Relaxed crystal structures

HfClF3 (P21/c), relaxed in r2SCAN+rVV10:
{"group": "P2_1/c", "cell": {"a": 7.613, "b": 5.642, "c": 9.61, "beta": 110.07}, "sites": [["Hf", "4e", 0.3775, 0.1642, 0.3472], ["Cl", "4e", 0.0819, 0.1494, 0.1702], ["F", "4e", 0.334, 0.3992, 0.4711], ["F", "4e", 0.3514, 0.599, -0.0155], ["F", "4e", 0.4892, 0.6169, 0.7517]]}

HfClF3 (Fmmm), relaxed in r2SCAN+rVV10:
{"group": "Fmmm", "cell": {"a": 5.377, "b": 6.265, "c": 21.325}, "sites": [["Hf", "8i", 0, 0, 0.0842], ["Cl", "8i", 0, 0, 0.1933], ["F", "16j", 0.25, 0.25, 0.0908], ["F", "8g", 0.2173, 0, 0]]}

KGeF3 (R-3m), relaxed in r2SCAN+rVV10:
{"group": "R-3m", "cell": {"a": 5.56, "c": 19.866}, "sites": [["K", "6c", 0, 0, 0.2001], ["Ge", "6c", 0, 0, 0.3791], ["F", "18h", 0.1564, 0.8436, 0.5692]]}

TaOF3 (R3m), relaxed in r2SCAN+rVV10:
{"group": "R3m", "cell": {"a": 7.644, "c": 14.438}, "sites": [["Ta", "9b", 0.8423, 0.1577, 0], ["O", "9b", 0.1184, 0.8816, 0.9899], ["F", "9b", 0.5449, 0.4551, 0.0162], ["F", "9b", 0.8365, 0.1635, 0.1295], ["F", "9b", 0.7948, 0.2052, 0.8786]]}

TaOF3 (P21), relaxed in r2SCAN+rVV10:
{"group": "P2_1", "cell": {"a": 4.691, "b": 4.881, "c": 5.652, "beta": 89.61}, "sites": [["Ta", "2a", 0.2152, 0, 0.1489], ["O", "2a", 0.9723, 0.2887, 0.1063], ["F", "2a", 0.5139, 0.6756, 0.0988], ["F", "2a", 0.4796, 0.1352, 0.3641], ["F", "2a", 0.0213, 0.8009, 0.3761]]}

TaOF3 (P-4), relaxed in r2SCAN+rVV10:
{"group": "P-4", "cell": {"a": 6.774, "c": 5.679}, "sites": [["Ta", "4h", 0.7757, 0.7498, 0.1474], ["O", "4h", 0.0426, 0.739, 0.0985], ["F", "4h", 0.4651, 0.7403, 0.105], ["F", "4h", 0.7396, 0.5471, 0.3633], ["F", "4h", 0.7531, 0.9439, 0.3752]]}

TaOF3 (I-4), relaxed in r2SCAN+rVV10:
{"group": "I-4", "cell": {"a": 6.776, "c": 11.311}, "sites": [["Ta", "8g", 0.7758, 0.7506, 0.074], ["O", "8g", 0.043, 0.7398, 0.05], ["F", "8g", 0.4657, 0.7406, 0.0521], ["F", "8g", 0.7393, 0.5473, 0.1827], ["F", "8g", 0.7516, 0.944, 0.1878]]}

TaOF3 (I-4), relaxed in r2SCAN:
{"group": "I-4", "cell": {"a": 6.833, "c": 11.668}, "sites": [["Ta", "8g", 0.7758, 0.7505, 0.0708], ["O", "8g", 0.0409, 0.7395, 0.0473], ["F", "8g", 0.467, 0.7409, 0.05], ["F", "8g", 0.7394, 0.5504, 0.1772], ["F", "8g", 0.7549, 0.9395, 0.1831]]}
